Relaxed structures from a DFT study of the gas-phase protolysis RhF6 + N2H4 → Rh(NH2NH)F5 + HF

They can include metastable forms and fragments. Learned potentials proposed many of the starting structures.

A free molecule (5 F, 3 H, 2 N and 1 Rh atoms, quartet), relaxed in ωB97X-D3(BJ):
11
pbc="F F F"
Rh -0.17 0.344 1.027
F -0.635 0.393 2.805
F 0.11 2.18 1.015
F -1.874 0.588 0.436
F 1.59 0.054 1.376
F -0.438 -1.523 0.938
N 0.355 0.271 -0.929
H 0.517 1.1 -1.49
N 0.16 -0.841 -1.594
H 0.422 -0.911 -2.566
H -0.037 -1.656 -1.017

The products' complex (6 F, 4 H, 2 N and 1 Rh atoms, quartet), relaxed in ωB97X-D3(BJ):
13
pbc="F F F"
Rh -0.465 -0.004 1.083
F -0.925 0.162 2.862
F 1.268 -0.433 1.418
F -2.129 0.431 0.515
F 0.026 1.831 1.042
F 1.121 2.302 -1.166
F -0.909 -1.82 1.079
N 0.159 -1.407 -1.367
H -0.197 -2.17 -0.8
H 0.773 -1.562 -2.155
N 0.008 -0.205 -0.876
H 0.759 2.328 -0.28
H 0.511 0.547 -1.355

The reactants' complex (6 F, 4 H, 2 N and 1 Rh atoms, quartet), relaxed in ωB97X-D3(BJ):
13
pbc="F F F"
Rh -0.148 0.972 -1.366
F 0.753 0.798 -2.954
F -1.041 1.139 0.334
F 0.047 2.792 -1.457
F -1.757 1.012 -2.18
F -0.303 -0.946 -1.23
F 1.408 0.804 -0.409
N 0.302 -1.636 1.194
H 0.876 -2.366 1.59
H 0.113 -1.525 0.171
N -0.042 -0.625 1.948
H -0.478 0.186 1.451
H 0.269 -0.605 2.908
